Relaxed structures: P213 ZrOS(100) on P-4m2 InGaAs2(001) [zincblende (100)]

1 cell of ZrOS(100) on 2 of InGaAs2(001), with [001] along [110]; the film is strained by +2.3% and +2.3% in the plane and −2.2% along its normal. The learned potential PET-MAD placed the film on the substrate, for up to three pairs of terminations. DFT then relaxed up to 6 Å on each side of the interface, with the rest of the substrate held and the rest of the film rigid, and the same atoms of each slab alone.

The interface (16 As, 8 Ga, 8 In, 14 O, 14 S and 14 Zr atoms), relaxed in r2SCAN+rVV10:
74
Lattice="4.1287 4.1287 0 -4.1287 4.1287 0 0 0 56" pbc="T T F"
In 0 0.005 7.383
As 0.001 2.473 7.632
As 0.002 5.793 7.634
Ga -2.065 2.064 9.083
Ga 2.063 2.063 9.083
As -2.076 4.127 10.481
As 2.077 4.128 10.479
In 0 0 12.078
In 0 4.129 12.078
As 0 2.064 13.679
As 0 6.193 13.679
Ga -2.064 2.064 15.042
Ga 2.064 2.064 15.042
As -2.064 4.129 16.405
As 2.064 4.129 16.405
In 0 0 18.007
In 0 4.129 18.007
As 0 2.064 19.608
As 0 6.193 19.608
Ga -2.064 2.064 20.971
Ga 2.064 2.064 20.971
As -2.064 4.129 22.334
As 2.064 4.129 22.334
In 0 0 23.936
In 0 4.129 23.936
As 0.01 2.082 25.518
As 0.015 6.171 25.543
Ga -2.029 2.032 26.896
Ga 2.063 2.102 26.884
As -2.336 4.132 28.166
As 2.284 4.12 28.372
In -0.115 4.094 29.494
Zr 0.121 7.847 30.469
S 0.598 2.017 30.888
O -2.145 3.206 30.894
S -0.194 5.581 31.654
O 2.665 4.153 31.823
Zr -1.627 2.033 32.369
Zr 1.899 2.7 33.108
O -0.148 2.911 33.585
S -2.897 4.173 33.66
S 1.898 4.8 34.619
O -0.917 6.225 34.618
Zr -0.741 4.179 35.117
Zr -0.112 7.67 35.915
S 0.517 2.058 36.44
O -2.187 3.346 36.381
O 2.708 4.111 37.443
S -0.131 5.536 37.382
Zr -1.619 2.037 37.906
Zr 1.883 2.666 38.708
O -0.172 2.861 39.172
S -2.875 4.15 39.23
S 1.901 4.799 40.176
O -0.936 6.225 40.233
Zr -0.743 4.169 40.697
Zr -0.112 7.67 41.499
S 0.517 2.058 42.023
O -2.187 3.346 41.965
O 2.708 4.111 43.027
S -0.131 5.536 42.966
Zr -1.619 2.037 43.49
Zr 1.876 2.608 44.271
O -0.156 2.88 44.719
S -2.872 4.127 44.759
S 1.913 4.838 45.837
O -0.952 6.177 45.775
Zr -0.757 4.133 46.306
Zr -0.099 7.584 47.035
O -2.259 3.433 47.542
S 0.43 2.094 47.564
Zr 2.285 5.682 48.35
O 2.987 3.932 48.639
S -0.146 5.391 48.557

The strained slab of P213 ZrOS(100) alone (14 O, 14 S and 14 Zr atoms), relaxed in r2SCAN+rVV10:
42
Lattice="4.1287 4.1287 0 -4.1287 4.1287 0 0 0 32" pbc="T T F"
S 0.659 2.055 7.15
O -2.01 3.082 7.073
Zr -3.762 3.763 7.354
S -0.172 5.611 8.136
O 2.618 4.171 8.169
Zr -1.537 2.017 8.656
Zr 1.922 2.67 9.394
O -0.124 2.868 9.929
S -2.916 4.137 9.87
S 1.921 4.789 10.942
O -0.953 6.201 10.989
Zr -0.688 4.168 11.419
Zr -0.114 7.664 12.214
S 0.516 2.053 12.739
O -2.189 3.34 12.68
O 2.706 4.106 13.742
S -0.133 5.53 13.681
Zr -1.62 2.031 14.205
Zr 1.881 2.661 15.007
O -0.174 2.856 15.47
S -2.877 4.144 15.529
S 1.899 4.794 16.475
O -0.937 6.219 16.532
Zr -0.744 4.163 16.997
Zr -0.114 7.664 17.798
S 0.516 2.053 18.323
O -2.189 3.34 18.264
O 2.706 4.106 19.326
S -0.133 5.53 19.265
Zr -1.62 2.031 19.789
Zr 1.874 2.603 20.57
O -0.158 2.875 21.018
S -2.874 4.121 21.058
S 1.911 4.832 22.136
O -0.954 6.171 22.074
Zr -0.759 4.127 22.605
Zr -0.101 7.579 23.334
O -2.261 3.428 23.842
S 0.428 2.088 23.863
Zr 2.283 5.676 24.649
O 2.985 3.927 24.938
S -0.148 5.386 24.856

The interface (16 As, 8 Ga, 8 In, 14 O, 14 S and 14 Zr atoms), relaxed in r2SCAN+rVV10:
74
Lattice="4.1287 4.1287 0 -4.1287 4.1287 0 0 0 56" pbc="T T F"
As -2.066 3.893 7.332
As 2.061 4.356 7.331
Ga -2.064 6.188 7.3
In -0.003 4.122 9.023
In -0.003 8.253 9.019
As -0.003 2.058 10.64
As 0.005 6.189 10.641
Ga -2.064 2.064 11.994
Ga 2.064 2.064 11.994
As -2.064 4.129 13.357
As 2.064 4.129 13.357
In 0 0 14.958
In 0 4.129 14.958
As 0 2.064 16.56
As 0 6.193 16.56
Ga -2.064 2.064 17.923
Ga 2.064 2.064 17.923
As -2.064 4.129 19.286
As 2.064 4.129 19.286
In 0 0 20.887
In 0 4.129 20.887
As 0 2.064 22.489
As 0 6.193 22.489
Ga -2.064 2.064 23.852
Ga 2.064 2.064 23.852
As -2.087 4.115 25.195
As 2.115 4.142 25.221
In -0.001 4.027 26.732
In 0.039 0.057 26.88
As -0.121 6.103 28.294
As 0.246 2.132 28.546
Ga -2.05 2.06 29.389
Zr 2.437 2.719 30.535
O 2.057 4.701 30.67
S -3.211 3.431 30.953
S 0.407 2.595 31.948
O -0.992 5.416 31.852
Zr 1.022 5.28 32.404
Zr -2.459 4.692 33.198
O -2.275 2.616 33.64
S 3.142 4.035 33.677
S -0.321 4.693 34.653
O 1.1 1.823 34.757
Zr -0.959 2.054 35.165
Zr 2.544 2.688 35.973
O 2.348 4.742 36.439
S -3.068 3.318 36.498
S 0.409 2.669 37.44
O -1.015 5.509 37.501
Zr 1.039 5.311 37.964
Zr -2.46 4.683 38.766
O -2.265 2.628 39.23
S 3.152 4.055 39.288
S -0.327 4.702 40.234
O 1.099 1.865 40.291
Zr -0.957 2.058 40.755
Zr 2.544 2.688 41.557
O 2.348 4.742 42.023
S -3.068 3.318 42.081
S 0.409 2.669 43.024
O -1.015 5.509 43.085
Zr 1.039 5.311 43.548
Zr -2.518 4.677 44.329
O -2.246 2.645 44.777
S 3.129 4.058 44.817
O 1.05 1.849 45.833
S -0.288 4.714 45.894
Zr -0.994 2.044 46.364
Zr 2.458 2.702 47.093
S -3.032 3.231 47.622
O 2.436 4.671 47.6
Zr 0.555 5.085 48.408
S 0.265 2.655 48.615
O -1.194 5.788 48.697

The interface (16 As, 8 Ga, 8 In, 14 O, 14 S and 14 Zr atoms), relaxed in r2SCAN+rVV10:
74
Lattice="4.1287 4.1287 0 -4.1287 4.1287 0 0 0 56" pbc="T T F"
Ga -2.064 6.188 7.235
As -2.066 3.893 7.267
As 2.061 4.356 7.266
In -0.003 4.122 8.957
In -0.003 8.253 8.954
As -0.003 2.058 10.575
As 0.005 6.189 10.575
Ga -2.064 2.064 11.929
Ga 2.064 2.064 11.929
As -2.064 4.129 13.291
As 2.064 4.129 13.291
In 0 0 14.893
In 0 4.129 14.893
As 0 2.064 16.495
As 0 6.193 16.495
Ga -2.064 2.064 17.858
Ga 2.064 2.064 17.858
As -2.064 4.129 19.22
As 2.064 4.129 19.22
In 0 0 20.822
In 0 4.129 20.822
As 0 2.064 22.424
As 0 6.193 22.424
Ga -2.064 2.064 23.787
Ga 2.064 2.064 23.787
As 2.113 4.145 25.12
As -2.121 4.106 25.171
In 0.026 4.231 26.639
In 4.08 4.113 26.854
As 0.185 2.199 28.3
As -0.331 6.104 28.413
Ga -2.121 2.165 28.972
O -2.733 3.508 30.407
S 2.49 4.685 30.559
Zr 0.994 1.275 30.846
Zr 0.549 6.112 31.644
O -1.543 6.188 31.928
S -0.155 3.447 32.075
S -3.66 4.12 33.093
O 1.723 5.573 33.233
Zr 2.008 3.48 33.482
Zr -1.46 2.873 34.402
O 0.589 2.671 34.807
S -0.876 5.512 34.879
S 2.623 4.857 35.831
O -2.795 3.433 35.892
Zr 1.136 1.358 36.355
Zr 0.508 6.116 37.157
O -1.547 6.312 37.62
S -0.121 3.471 37.678
S -3.602 4.121 38.625
O 1.819 5.546 38.682
Zr 2.012 3.49 39.146
Zr -1.487 2.863 39.948
O 0.567 2.667 40.413
S -0.857 5.508 40.472
S 2.623 4.857 41.415
O -2.795 3.433 41.475
Zr 1.136 1.358 41.939
Zr 0.508 6.116 42.741
O -1.547 6.312 43.204
S -0.121 3.471 43.262
S -3.595 4.092 44.23
O 1.828 5.572 44.306
Zr 2.016 3.533 44.675
Zr -1.488 2.827 45.668
O 0.617 2.605 45.892
S -0.879 5.409 45.886
S 2.684 4.767 47.037
O -2.865 3.351 47.237
Zr 1.164 1.39 47.476
Zr 0.321 5.677 48.005
O -1.444 5.986 48.704
S 0.015 3.298 48.768

The strained slab of P213 ZrOS(100) alone (14 O, 14 S and 14 Zr atoms), relaxed in r2SCAN+rVV10:
42
Lattice="4.1287 4.1287 0 -4.1287 4.1287 0 0 0 32" pbc="T T F"
O -3.173 3.472 6.832
S 2.432 4.933 6.819
Zr 0.681 1.118 7.509
Zr 0.519 6.098 8.079
O -1.654 6.201 8.306
S -0.245 3.483 8.51
S -3.721 4.059 9.652
O 1.726 5.542 9.662
Zr 1.953 3.438 9.88
Zr -1.479 2.827 10.865
O 0.561 2.628 11.238
S -0.912 5.471 11.318
O -2.823 3.389 12.344
S 2.595 4.813 12.283
Zr 1.107 1.314 12.807
Zr 0.48 6.072 13.609
S -0.149 3.427 14.131
O -1.575 6.268 14.072
S -3.63 4.077 15.077
O 1.79 5.502 15.134
Zr 1.984 3.447 15.598
Zr -1.515 2.819 16.4
O 0.539 2.623 16.866
S -0.885 5.465 16.924
O -2.823 3.389 17.928
S 2.595 4.813 17.867
Zr 1.107 1.314 18.391
Zr 0.48 6.072 19.193
S -0.149 3.427 19.715
O -1.575 6.268 19.656
S -3.623 4.048 20.683
O 1.8 5.528 20.758
Zr 1.988 3.489 21.127
Zr -1.516 2.783 22.12
O 0.589 2.561 22.344
S -0.907 5.365 22.338
S 2.656 4.723 23.489
O -2.893 3.307 23.689
Zr 1.136 1.346 23.928
Zr 0.293 5.633 24.457
S -0.013 3.254 25.221
O -1.472 5.942 25.156
